Relaxed structures from a DFT study of these cases:
- MoCl5 adsorbed on a full inhibitor layer of (dimethylamino)trimethylsilane (bound by SiMe3(NMe2) → SiC5H14N* + ½ H2; 2.0 per nm²) on bare Co(0001)
- the reaction MoCl5 → MoCl4* + Cl* at a full inhibitor layer of (dimethylamino)trimethylsilane (bound by SiMe3(NMe2) → SiC5H14N* + ½ H2; 2.0 per nm²) on bare Co(0001)
- MoCl5 adsorbed on a full inhibitor layer of (dimethylamino)trimethylsilane (bound by SiMe3(NMe2) → SiC5H14N* + ½ H2; 2.0 per nm²), less one molecule per cell, on bare Co(0001)
- the reaction MoCl5 → MoCl4* + Cl* at a full inhibitor layer of (dimethylamino)trimethylsilane (bound by SiMe3(NMe2) → SiC5H14N* + ½ H2; 2.0 per nm²), less one molecule per cell, on bare Co(0001)

They can include metastable forms and reference structures, such as a clean host or a free molecule. Learned potentials proposed many of the starting structures, and made any amorphous part.

A slab (C15Cl5Co112H42MoN3Si3, net moment 203 μB), relaxed in r2SCAN+rVV10 with the first 56 atoms held:
181
Lattice="13.0347 0 0 -6.5174 11.2884 0 0 0 25" pbc="T T F"
Co 3.724 0.537 6
Co 10.242 0.537 6
Co -0.466 1.344 6
Co 6.052 1.344 6
Co 1.862 2.15 6
Co 8.38 2.15 6
Co 4.19 2.957 6
Co 10.707 2.957 6
Co 0 3.763 6
Co 6.517 3.763 6
Co 2.328 4.569 6
Co 8.845 4.569 6
Co -1.862 5.375 6
Co 4.655 5.375 6
Co 0.465 6.182 6
Co 6.983 6.182 6
Co -3.724 6.988 6
Co 2.793 6.988 6
Co -1.397 7.794 6
Co 5.121 7.794 6
Co 0.931 8.601 6
Co 7.448 8.601 6
Co -3.259 9.407 6
Co 3.259 9.407 6
Co -0.931 10.213 6
Co 5.586 10.213 6
Co -5.121 11.02 6
Co 1.397 11.02 6
Co 5.121 0.269 8.001
Co 11.638 0.269 8.001
Co 0.931 1.075 8.001
Co 7.448 1.075 8.001
Co 3.259 1.881 8.001
Co 9.776 1.881 8.001
Co -0.931 2.688 8.001
Co 5.586 2.688 8.001
Co 1.397 3.494 8.001
Co 7.914 3.494 8.001
Co 3.724 4.3 8.001
Co 10.242 4.3 8.001
Co -0.465 5.107 8.001
Co 6.052 5.107 8.001
Co 1.862 5.913 8.001
Co 8.38 5.913 8.001
Co -2.328 6.719 8.001
Co 4.19 6.719 8.001
Co 0 7.526 8.001
Co 6.517 7.526 8.001
Co -4.19 8.332 8.001
Co 2.328 8.332 8.001
Co -1.862 9.138 8.001
Co 4.655 9.138 8.001
Co 0.466 9.945 8.001
Co 6.983 9.945 8.001
Co -3.724 10.751 8.001
Co 2.793 10.751 8.001
Co 10.251 0.565 10.045
Co -0.454 1.349 10.025
Co 1.878 2.147 10.034
Co 4.179 2.951 10.046
Co 0.01 3.774 10.031
Co 8.856 4.546 10.042
Co 6.947 6.187 10.045
Co -3.68 7.03 10.017
Co 0.939 8.612 10.047
Co 1.414 11.02 10.034
Co 3.744 0.532 10.103
Co 6.036 1.32 10.088
Co 8.374 2.148 10.064
Co 10.705 2.968 10.057
Co 6.528 3.779 10.063
Co 2.326 4.597 10.088
Co -1.853 5.38 10.073
Co 4.673 5.373 10.061
Co 0.495 6.194 10.087
Co 2.787 6.964 10.075
Co -1.364 7.796 10.059
Co 5.125 7.844 10.103
Co 7.471 8.596 10.082
Co -3.251 9.418 10.078
Co 3.286 9.411 10.061
Co -0.931 10.244 10.084
Co 5.581 10.214 10.086
Co -5.103 11.009 10.052
Co 8.389 5.918 11.831
Co 0.907 1.064 11.929
Co -0.923 2.716 11.926
Co 5.585 2.69 11.929
Co 1.413 3.447 11.938
Co 4.213 6.727 11.941
Co 2.367 8.351 11.934
Co 2.796 10.774 11.934
Co 11.628 0.329 11.96
Co 7.446 1.065 11.962
Co 3.237 1.86 12.015
Co 9.776 1.923 11.999
Co 7.911 3.493 12.031
Co 3.722 4.273 11.951
Co 10.276 4.344 12.048
Co -0.403 5.101 11.969
Co -2.334 6.712 12.003
Co 0.051 7.537 12.021
Co 6.556 7.529 12.034
Co -4.185 8.322 12.032
Co -1.835 9.107 11.956
Co 0.481 9.952 11.954
Co 6.958 9.971 11.978
Co -3.721 10.733 12.034
Co 6.043 5.102 12.09
Co 5.134 0.251 12.257
Co 1.906 5.883 12.257
Co 4.68 9.197 12.269
C 0.425 6.257 13.723
C 3.56 0.525 13.764
H 3.852 9.214 13.755
H -0.309 5.481 13.989
H 11.912 0.648 14.103
H 3.033 1.443 14.087
H 5.088 2.609 14.087
Mo 7.965 5.228 14.109
H -0.019 7.22 14.059
H -3.573 10.959 14.111
Cl 8.476 2.721 14.202
Cl -2.615 5.469 14.163
Cl 7.878 7.758 14.176
H -1.855 8.548 14.234
C 4.954 9.197 14.206
N 4.912 0.509 14.331
H 2.196 8.003 14.251
H 1.238 2.725 14.356
Cl 5.514 5.27 14.372
N 1.681 5.971 14.42
H 10.21 0.24 14.454
H 1.105 10.062 14.522
H 5.227 8.206 14.56
H -0.361 3.316 14.82
C 11.228 0.209 14.863
C 5.256 1.843 14.857
C 2.334 7.174 14.954
H 3.399 6.991 15.08
H 6.3 1.887 15.155
C 0.67 3.199 15.165
N 5.105 10.145 15.178
C -1.918 8.927 15.262
H -2.974 8.928 15.535
C 0.756 10.467 15.48
Si -1.102 10.565 15.546
H 7.737 0.159 15.609
H 11.266 0.851 15.743
H 4.618 2.099 15.71
Si 1.412 4.794 15.768
H 1.899 7.487 15.913
H -1.429 8.184 15.902
H 0.655 2.504 16.013
H 3.785 4.105 15.969
H -4.869 9.836 16.106
H 1.119 9.815 16.28
H 1.092 0.188 16.461
Cl 8.168 5.292 16.519
H -0.795 5.726 16.463
H 6.222 7.36 16.482
C 3.02 4.492 16.642
Si 5.8 9.817 16.787
C -5.475 10.434 16.789
C 0.175 5.564 16.941
H 3.425 5.391 17.11
H 4.605 7.693 17.134
H 3.823 0.173 17.228
C 5.653 8.006 17.152
C -1.639 11.176 17.231
H 2.857 3.756 17.434
H 0.511 6.509 17.373
H 5.463 0.739 17.583
H 0.007 4.875 17.774
H -5.033 10.369 17.786
H 3.719 10.598 17.899
H 11.468 0.574 17.979
H -1.525 10.368 17.958
C 4.788 10.784 18.026
H 6.033 7.816 18.16
H 5.062 10.46 19.034

A slab (C15Cl5Co112H42MoN3Si3, net moment 203.1 μB), relaxed in r2SCAN+rVV10 with the first 56 atoms held:
181
Lattice="13.0347 0 0 -6.5174 11.2884 0 0 0 25" pbc="T T F"
Co 3.724 0.537 6
Co 10.242 0.537 6
Co -0.466 1.344 6
Co 6.052 1.344 6
Co 1.862 2.15 6
Co 8.38 2.15 6
Co 4.19 2.957 6
Co 10.707 2.957 6
Co 0 3.763 6
Co 6.517 3.763 6
Co 2.328 4.569 6
Co 8.845 4.569 6
Co -1.862 5.375 6
Co 4.655 5.375 6
Co 0.465 6.182 6
Co 6.983 6.182 6
Co -3.724 6.988 6
Co 2.793 6.988 6
Co -1.397 7.794 6
Co 5.121 7.794 6
Co 0.931 8.601 6
Co 7.448 8.601 6
Co -3.259 9.407 6
Co 3.259 9.407 6
Co -0.931 10.213 6
Co 5.586 10.213 6
Co -5.121 11.02 6
Co 1.397 11.02 6
Co 5.121 0.269 8.001
Co 11.638 0.269 8.001
Co 0.931 1.075 8.001
Co 7.448 1.075 8.001
Co 3.259 1.881 8.001
Co 9.776 1.881 8.001
Co -0.931 2.688 8.001
Co 5.586 2.688 8.001
Co 1.397 3.494 8.001
Co 7.914 3.494 8.001
Co 3.724 4.3 8.001
Co 10.242 4.3 8.001
Co -0.465 5.107 8.001
Co 6.052 5.107 8.001
Co 1.862 5.913 8.001
Co 8.38 5.913 8.001
Co -2.328 6.719 8.001
Co 4.19 6.719 8.001
Co 0 7.526 8.001
Co 6.517 7.526 8.001
Co -4.19 8.332 8.001
Co 2.328 8.332 8.001
Co -1.862 9.138 8.001
Co 4.655 9.138 8.001
Co 0.466 9.945 8.001
Co 6.983 9.945 8.001
Co -3.724 10.751 8.001
Co 2.793 10.751 8.001
Co 1.87 2.151 10.03
Co 4.182 2.962 10.045
Co 10.714 2.977 10.049
Co 0.006 3.769 10.04
Co 6.962 6.185 10.03
Co -3.681 7.018 10.002
Co 0.926 8.615 10.036
Co 3.264 9.413 10.046
Co -5.091 11.016 10.042
Co 1.429 11.029 10.042
Co 3.753 0.546 10.092
Co 10.272 0.541 10.103
Co -0.482 1.328 10.075
Co 6.039 1.33 10.081
Co 8.373 2.165 10.064
Co 6.542 3.78 10.077
Co 8.858 4.531 10.063
Co 2.316 4.598 10.09
Co -1.856 5.381 10.084
Co 4.663 5.376 10.059
Co 0.49 6.193 10.087
Co 2.789 6.964 10.08
Co -1.373 7.795 10.056
Co 5.118 7.822 10.056
Co 7.46 8.597 10.052
Co -3.246 9.417 10.059
Co 5.604 10.247 10.099
Co -0.929 10.255 10.077
Co 8.381 5.941 11.829
Co 0.893 1.055 11.931
Co 7.457 1.077 11.945
Co 9.785 1.937 11.943
Co -0.925 2.705 11.946
Co 5.59 2.706 11.932
Co 1.404 3.452 11.949
Co 2.335 8.323 11.91
Co -1.826 9.123 11.945
Co 0.479 9.958 11.944
Co 3.233 1.875 12.008
Co 3.709 4.273 11.952
Co -0.418 5.103 11.983
Co 6.025 5.134 12.035
Co -2.352 6.719 12.014
Co 4.209 6.738 11.969
Co 0.024 7.547 12.012
Co 6.521 7.554 11.988
Co -4.166 8.328 11.988
Co 4.66 9.179 11.989
Co 7.03 9.957 11.975
Co -3.689 10.748 11.99
Co 2.793 10.76 12.008
Co 7.902 3.506 12.133
Co 10.266 4.349 12.073
Co 1.891 5.891 12.247
Co 5.155 0.277 12.263
Co 11.644 0.284 12.323
C 3.534 0.536 13.701
C 0.399 6.332 13.712
C 4.033 10.449 13.718
H 2.926 10.47 13.914
H 2.949 1.417 14.032
H 9.606 1.452 13.971
H -0.313 5.554 14.029
H -0.068 7.299 14.015
Cl 7.555 8.297 14.006
H 4.376 9.441 14.025
H -3.577 10.933 13.988
H 5.101 2.632 14.141
Mo 7.785 5.715 14.114
H 2.159 8.166 14.085
Cl -2.73 5.639 14.185
Cl 5.317 5.604 14.241
H -1.984 8.586 14.248
N 4.836 0.534 14.357
N 1.686 6.13 14.388
N 11.21 0.2 14.505
H 1.425 2.863 14.526
Cl 7.946 3.364 14.501
H -5.431 11.067 14.61
H 0.901 9.952 14.693
C 10.299 1.312 14.811
H -0.205 3.48 14.791
C 2.3 7.384 14.847
C 5.118 1.862 14.924
H 10.842 2.243 14.966
H 3.366 7.241 15.007
C 0.786 3.388 15.243
C -2.119 8.962 15.269
H 6.098 1.884 15.39
H -3.192 8.978 15.466
H 7.543 0.16 15.615
C 0.564 10.459 15.602
Si -1.292 10.582 15.604
H 9.672 1.111 15.687
H 4.355 2.129 15.665
H 5.392 8.451 15.735
C -5.607 11.087 15.688
Si 1.484 5.017 15.796
H 1.832 7.754 15.768
H -1.691 8.209 15.94
H 3.856 4.319 16.045
Si 5.602 10.952 15.986
H 1.318 0.732 16.078
H 0.685 2.759 16.132
H -5.072 10.251 16.142
C 5.078 9.222 16.441
H -0.748 5.9 16.469
Cl 7.946 6.224 16.473
H 0.928 9.902 16.47
H 3.993 9.164 16.569
C 3.102 4.787 16.676
C 0.23 5.798 16.945
H 3.525 5.726 17.039
H 3.561 0.187 17.219
H 11.796 1.842 17.2
H 0.533 6.777 17.323
C -1.898 11.207 17.261
C 11.66 0.781 17.414
H 5.54 8.968 17.399
H 2.936 4.142 17.544
H 5.176 0.782 17.628
H 10.633 0.638 17.756
H 0.096 5.149 17.816
H -1.799 10.406 17.999
H 12.321 0.525 18.248

A slab (C15Co112H42N3Si3, net moment 200.6 μB), relaxed in r2SCAN+rVV10 with the first 56 atoms held:
175
Lattice="13.0347 0 0 -6.5174 11.2884 0 0 0 25" pbc="T T F"
Co 3.724 0.537 6
Co 10.242 0.537 6
Co -0.466 1.344 6
Co 6.052 1.344 6
Co 1.862 2.15 6
Co 8.38 2.15 6
Co 4.19 2.957 6
Co 10.707 2.957 6
Co 0 3.763 6
Co 6.517 3.763 6
Co 2.328 4.569 6
Co 8.845 4.569 6
Co -1.862 5.375 6
Co 4.655 5.375 6
Co 0.465 6.182 6
Co 6.983 6.182 6
Co -3.724 6.988 6
Co 2.793 6.988 6
Co -1.397 7.794 6
Co 5.121 7.794 6
Co 0.931 8.601 6
Co 7.448 8.601 6
Co -3.259 9.407 6
Co 3.259 9.407 6
Co -0.931 10.213 6
Co 5.586 10.213 6
Co -5.121 11.02 6
Co 1.397 11.02 6
Co 5.121 0.269 8.001
Co 11.638 0.269 8.001
Co 0.931 1.075 8.001
Co 7.448 1.075 8.001
Co 3.259 1.881 8.001
Co 9.776 1.881 8.001
Co -0.931 2.688 8.001
Co 5.586 2.688 8.001
Co 1.397 3.494 8.001
Co 7.914 3.494 8.001
Co 3.724 4.3 8.001
Co 10.242 4.3 8.001
Co -0.465 5.107 8.001
Co 6.052 5.107 8.001
Co 1.862 5.913 8.001
Co 8.38 5.913 8.001
Co -2.328 6.719 8.001
Co 4.19 6.719 8.001
Co 0 7.526 8.001
Co 6.517 7.526 8.001
Co -4.19 8.332 8.001
Co 2.328 8.332 8.001
Co -1.862 9.138 8.001
Co 4.655 9.138 8.001
Co 0.466 9.945 8.001
Co 6.983 9.945 8.001
Co -3.724 10.751 8.001
Co 2.793 10.751 8.001
Co 1.878 2.154 10.039
Co 8.385 2.157 10.036
Co 10.71 2.967 10.042
Co 6.527 3.77 10.042
Co 4.676 5.381 10.041
Co -3.716 6.993 10.045
Co -1.38 7.799 10.044
Co 0.921 8.602 10.043
Co 7.453 8.607 10.043
Co 1.427 11.023 10.04
Co 3.748 0.545 10.101
Co 10.274 0.536 10.115
Co -0.479 1.325 10.086
Co 6.039 1.329 10.084
Co 4.186 2.963 10.054
Co 0.004 3.771 10.062
Co 2.324 4.595 10.087
Co 8.856 4.582 10.059
Co -1.841 5.38 10.06
Co 0.486 6.18 10.107
Co 6.994 6.194 10.061
Co 2.784 6.96 10.072
Co 5.127 7.82 10.054
Co -3.252 9.422 10.061
Co 3.268 9.408 10.054
Co -0.935 10.249 10.084
Co 5.597 10.241 10.1
Co -5.094 11.023 10.052
Co 0.903 1.072 11.945
Co 7.465 1.083 11.939
Co 5.617 2.727 11.947
Co -2.356 6.718 11.949
Co 4.224 6.731 11.946
Co 2.333 8.32 11.908
Co 0.48 9.946 11.943
Co 3.277 1.891 12.02
Co 9.763 1.933 11.957
Co -0.931 2.702 11.957
Co 1.413 3.462 11.95
Co 7.922 3.512 11.97
Co 3.747 4.311 11.956
Co 10.251 4.312 11.977
Co -0.469 5.111 12.045
Co 6.068 5.128 11.98
Co 8.384 5.916 11.99
Co -0.002 7.528 12.024
Co 6.528 7.536 11.98
Co -4.183 8.338 11.96
Co -1.85 9.11 11.95
Co 4.679 9.164 12.018
Co 7.028 9.938 11.968
Co -3.715 10.762 12.027
Co 2.787 10.752 12.019
Co 5.165 0.253 12.23
Co 1.9 5.891 12.221
Co 11.646 0.282 12.322
C 4.004 10.455 13.725
C 3.636 0.663 13.754
C 0.35 6.298 13.767
H 2.902 10.465 13.946
H 4.352 9.448 14.041
H 9.575 1.527 14.112
H 3.207 1.607 14.136
H 5.375 2.523 14.125
H 1.524 2.87 14.139
H -0.315 5.496 14.138
H -0.083 7.248 14.13
H 2.012 8.222 14.061
H -3.564 11.142 14.074
H -1.863 8.435 14.233
N 4.986 0.448 14.316
N 1.727 6.141 14.282
N 11.188 0.213 14.52
H 6.97 9.319 14.584
H 3.4 7.335 14.734
C 2.312 7.408 14.742
H 6.689 1.582 14.843
C 5.605 1.691 14.807
C 10.256 1.27 14.939
H 4.337 4.581 14.854
H -3.342 8.982 15.007
H 0.908 10.056 15.047
H 0.109 3.334 15.075
C 1.2 3.281 15.105
C -2.262 8.891 15.147
H -5.203 10.777 15.084
H 10.8 2.173 15.213
C 7.115 10.021 15.414
Si 1.983 4.902 15.546
Si -1.446 10.492 15.603
H 1.961 7.686 15.745
H 9.621 0.951 15.781
H 5.224 1.975 15.797
C 3.818 4.75 15.803
H 1.49 2.555 15.872
Si 5.536 10.831 15.938
H -2.092 8.183 15.966
C 0.364 10.254 15.976
H 4.245 5.644 16.261
H 4.492 8.596 16.313
H 7.554 9.47 16.252
H 0.806 11.134 16.448
H 4.033 3.907 16.467
H 0.51 9.404 16.648
H -0.275 1.815 16.711
H 3.358 9.889 16.721
H 3.174 0.262 16.821
C 4.408 9.583 16.77
H 0.097 5.792 16.892
C 1.127 5.491 17.108
C -2.358 11.164 17.102
C 12.38 0.906 17.171
H 4.699 0.668 17.623
H 1.63 6.328 17.596
H 11.478 1.16 17.731
H 1.077 4.672 17.831
H 4.677 9.484 17.824
H -2.523 10.354 17.819
H 0.095 0.557 17.889

A slab (C15Cl5Co112H42MoN3Si3, net moment 202.9 μB), relaxed in r2SCAN+rVV10 with the first 56 atoms held:
181
Lattice="13.0347 0 0 -6.5174 11.2884 0 0 0 25" pbc="T T F"
Co 3.724 0.537 6
Co 10.242 0.537 6
Co -0.466 1.344 6
Co 6.052 1.344 6
Co 1.862 2.15 6
Co 8.38 2.15 6
Co 4.19 2.957 6
Co 10.707 2.957 6
Co 0 3.763 6
Co 6.517 3.763 6
Co 2.328 4.569 6
Co 8.845 4.569 6
Co -1.862 5.375 6
Co 4.655 5.375 6
Co 0.465 6.182 6
Co 6.983 6.182 6
Co -3.724 6.988 6
Co 2.793 6.988 6
Co -1.397 7.794 6
Co 5.121 7.794 6
Co 0.931 8.601 6
Co 7.448 8.601 6
Co -3.259 9.407 6
Co 3.259 9.407 6
Co -0.931 10.213 6
Co 5.586 10.213 6
Co -5.121 11.02 6
Co 1.397 11.02 6
Co 5.121 0.269 8.001
Co 11.638 0.269 8.001
Co 0.931 1.075 8.001
Co 7.448 1.075 8.001
Co 3.259 1.881 8.001
Co 9.776 1.881 8.001
Co -0.931 2.688 8.001
Co 5.586 2.688 8.001
Co 1.397 3.494 8.001
Co 7.914 3.494 8.001
Co 3.724 4.3 8.001
Co 10.242 4.3 8.001
Co -0.465 5.107 8.001
Co 6.052 5.107 8.001
Co 1.862 5.913 8.001
Co 8.38 5.913 8.001
Co -2.328 6.719 8.001
Co 4.19 6.719 8.001
Co 0 7.526 8.001
Co 6.517 7.526 8.001
Co -4.19 8.332 8.001
Co 2.328 8.332 8.001
Co -1.862 9.138 8.001
Co 4.655 9.138 8.001
Co 0.466 9.945 8.001
Co 6.983 9.945 8.001
Co -3.724 10.751 8.001
Co 2.793 10.751 8.001
Co 10.258 0.561 10.035
Co -0.447 1.351 10.023
Co 1.885 2.154 10.037
Co 4.191 2.956 10.048
Co 0.012 3.781 10.031
Co 8.871 4.527 10.029
Co 6.955 6.189 10.027
Co -3.693 7.023 10.03
Co 0.934 8.609 10.044
Co 1.41 11.027 10.038
Co 3.748 0.536 10.102
Co 6.047 1.325 10.102
Co 8.375 2.147 10.079
Co 10.711 2.972 10.055
Co 6.533 3.772 10.063
Co 2.322 4.602 10.085
Co -1.858 5.384 10.084
Co 4.67 5.382 10.066
Co 0.49 6.195 10.089
Co 2.788 6.959 10.093
Co -1.376 7.796 10.063
Co 5.1 7.838 10.101
Co 7.475 8.602 10.06
Co -3.253 9.417 10.084
Co 3.28 9.411 10.06
Co -0.936 10.247 10.085
Co 5.586 10.206 10.081
Co -5.098 11.016 10.051
Co 8.368 5.887 11.828
Co 0.917 1.072 11.928
Co -0.918 2.72 11.924
Co 5.588 2.71 11.941
Co 1.412 3.46 11.94
Co 3.712 4.274 11.946
Co 2.359 8.346 11.939
Co 0.479 9.948 11.949
Co 2.804 10.759 11.921
Co 11.651 0.321 11.951
Co 7.459 1.057 12.009
Co 3.246 1.872 12.016
Co 9.826 1.897 11.986
Co -0.421 5.1 11.977
Co -2.364 6.707 12.027
Co 4.209 6.716 11.995
Co 0.023 7.534 12.018
Co 6.52 7.563 11.956
Co -4.199 8.325 12.038
Co -1.834 9.115 11.959
Co 6.975 9.974 11.973
Co -3.709 10.746 12.035
Co 7.898 3.546 12.068
Co 10.265 4.338 12.061
Co 6.054 5.123 12.084
Co 5.147 0.274 12.256
Co 1.887 5.895 12.254
Co 4.684 9.214 12.28
C 0.345 6.241 13.71
C 3.6 0.569 13.776
Cl 8.507 2.079 13.844
H 3.872 9.307 13.793
H -0.369 5.442 13.979
H -0.137 7.186 14.042
H 12.111 0.61 14.068
H 3.058 1.482 14.087
H 5.142 2.699 14.054
Mo 7.789 5.779 14.089
H -3.514 10.999 14.143
Cl 5.272 5.771 14.213
H 2.038 8.084 14.215
C 4.982 9.22 14.212
N 4.958 0.591 14.339
H 1.322 2.792 14.306
Cl -2.773 5.572 14.252
Cl 8.003 8.161 14.321
H -1.781 8.651 14.298
N 1.614 6.029 14.418
H 10.415 0.374 14.58
H 5.188 8.212 14.561
H 1.211 10.32 14.677
C 5.288 1.94 14.84
H -0.29 3.28 14.837
C 11.457 0.243 14.889
C 2.151 7.285 14.96
C 0.757 3.213 15.146
H 6.322 1.994 15.168
H 3.207 7.171 15.191
N 5.234 10.151 15.183
C -1.826 9.023 15.328
H -2.873 8.993 15.63
C 0.791 10.614 15.645
Si -1.068 10.691 15.602
H 4.628 2.215 15.67
H 11.643 0.882 15.753
Si 1.433 4.833 15.758
H 7.756 0.28 15.927
H 3.854 4.277 15.92
H 1.606 7.607 15.858
H 0.815 2.496 15.973
Cl 7.665 4.434 16.03
H -1.293 8.298 15.953
H 1.09 9.871 16.391
H -0.771 5.744 16.48
H 6.441 7.384 16.527
H -4.843 10.027 16.482
C 3.069 4.595 16.605
H 0.936 0.304 16.833
Si 5.759 9.781 16.84
C 0.184 5.53 16.966
H 4.739 7.534 16.966
H 3.419 5.504 17.1
C 5.735 7.949 17.135
C -5.588 10.532 17.099
C 4.816 0.036 17.247
H 3.753 0.288 17.19
H 2.956 3.829 17.378
H 0.527 6.434 17.473
H 5.358 0.914 17.603
H -0.012 4.783 17.74
H 3.51 10.23 17.777
H 11.029 0.384 17.93
H -1.597 10.539 18
C 4.522 10.583 17.991
H -5.277 10.45 18.144
H 5.989 7.764 18.183
H 4.754 10.316 19.026

A slab (C10Cl5Co112H28MoN2Si2, net moment 202.7 μB), relaxed in r2SCAN+rVV10 with the first 56 atoms held:
160
Lattice="13.0347 0 0 -6.5174 11.2884 0 0 0 25" pbc="T T F"
Co 3.724 0.537 6
Co 10.242 0.537 6
Co -0.466 1.344 6
Co 6.052 1.344 6
Co 1.862 2.15 6
Co 8.38 2.15 6
Co 4.19 2.957 6
Co 10.707 2.957 6
Co 0 3.763 6
Co 6.517 3.763 6
Co 2.328 4.569 6
Co 8.845 4.569 6
Co -1.862 5.375 6
Co 4.655 5.375 6
Co 0.465 6.182 6
Co 6.983 6.182 6
Co -3.724 6.988 6
Co 2.793 6.988 6
Co -1.397 7.794 6
Co 5.121 7.794 6
Co 0.931 8.601 6
Co 7.448 8.601 6
Co -3.259 9.407 6
Co 3.259 9.407 6
Co -0.931 10.213 6
Co 5.586 10.213 6
Co -5.121 11.02 6
Co 1.397 11.02 6
Co 5.121 0.269 8.001
Co 11.638 0.269 8.001
Co 0.931 1.075 8.001
Co 7.448 1.075 8.001
Co 3.259 1.881 8.001
Co 9.776 1.881 8.001
Co -0.931 2.688 8.001
Co 5.586 2.688 8.001
Co 1.397 3.494 8.001
Co 7.914 3.494 8.001
Co 3.724 4.3 8.001
Co 10.242 4.3 8.001
Co -0.465 5.107 8.001
Co 6.052 5.107 8.001
Co 1.862 5.913 8.001
Co 8.38 5.913 8.001
Co -2.328 6.719 8.001
Co 4.19 6.719 8.001
Co 0 7.526 8.001
Co 6.517 7.526 8.001
Co -4.19 8.332 8.001
Co 2.328 8.332 8.001
Co -1.862 9.138 8.001
Co 4.655 9.138 8.001
Co 0.466 9.945 8.001
Co 6.983 9.945 8.001
Co -3.724 10.751 8.001
Co 2.793 10.751 8.001
Co 1.876 2.155 10.045
Co 10.735 2.934 10.043
Co 2.334 4.576 10.037
Co 8.812 4.58 10.029
Co -1.827 5.401 10.047
Co 4.662 5.404 10.041
Co 6.999 6.193 10.048
Co 7.462 8.603 10.039
Co -5.105 11.024 10.049
Co 1.408 11.022 10.03
Co 3.746 0.547 10.104
Co 10.239 0.552 10.052
Co -0.453 1.346 10.055
Co 6.036 1.331 10.096
Co 8.387 2.165 10.082
Co 4.189 2.965 10.05
Co -0.015 3.772 10.083
Co 6.526 3.759 10.053
Co 0.471 6.187 10.065
Co -3.708 6.983 10.081
Co 2.798 6.998 10.075
Co -1.394 7.811 10.058
Co 5.122 7.815 10.097
Co 0.947 8.609 10.054
Co -3.25 9.427 10.062
Co 3.289 9.403 10.104
Co -0.936 10.25 10.095
Co 5.575 10.195 10.08
Co 10.256 4.294 11.844
Co 11.632 0.261 11.942
Co 0.922 1.074 11.947
Co 1.421 3.5 11.944
Co 3.745 4.326 11.944
Co 6.061 5.124 11.946
Co 2.786 10.78 11.941
Co 7.438 1.052 11.956
Co 3.249 1.907 12.01
Co 9.775 1.899 12.044
Co 5.6 2.735 11.954
Co 1.866 5.892 11.952
Co 8.403 5.898 12.04
Co -2.347 6.712 12.048
Co 4.195 6.74 12.026
Co 0.002 7.542 11.961
Co 6.56 7.515 11.951
Co 2.334 8.339 12.034
Co -4.185 8.375 11.95
Co -1.845 9.13 11.974
Co 0.467 9.948 11.961
Co 6.995 9.944 11.957
Co -3.711 10.772 12.026
Co -0.906 2.671 12.067
Co 7.938 3.495 12.055
Co -0.445 5.125 12.068
Co 5.134 0.292 12.28
Co 4.69 9.14 12.259
C 3.612 8.084 13.749
C 3.56 0.705 13.753
H 3.07 1.666 14.031
Cl 8.933 2.62 14.146
H 5.223 2.715 14.052
Mo -2.018 4.147 14.117
Cl -3.494 6.224 14.119
H 3.915 7.075 14.085
H 2.546 8.221 14.051
H 2.974 10.62 14.09
H -3.617 11.195 14.131
H 6.589 6.649 14.238
N 4.906 0.627 14.33
Cl -0.566 2.169 14.349
Cl -0.044 5.598 14.333
H -1.57 8.589 14.265
N 4.465 9.122 14.322
H -5.402 9.728 14.441
C 5.374 1.937 14.819
H 0.888 10.077 14.813
C 3.731 10.296 14.821
H -3.151 9.079 14.896
H 4.415 11.131 14.977
H 6.435 1.896 15.056
C -2.085 9.042 15.124
C 6.24 6.865 15.256
C 7.125 9.83 15.409
H 5.442 6.154 15.488
Si 5.719 8.623 15.534
H -6.24 10.867 15.509
Si -1.335 10.661 15.601
H 4.804 2.259 15.699
H 3.202 10.067 15.75
C 0.499 10.459 15.763
H 7.081 6.647 15.921
H 7.552 0.091 16.003
H -1.957 8.335 15.951
H -5.18 9.627 16.198
Cl -2.376 4.217 16.482
H 0.724 9.721 16.538
H 3.352 0.321 16.987
C 4.934 8.726 17.227
C -2.137 11.287 17.169
H 3.99 8.176 17.268
H 4.92 0.832 17.621
H 4.749 9.75 17.553
H -2.173 10.481 17.906
H 5.608 8.265 17.954
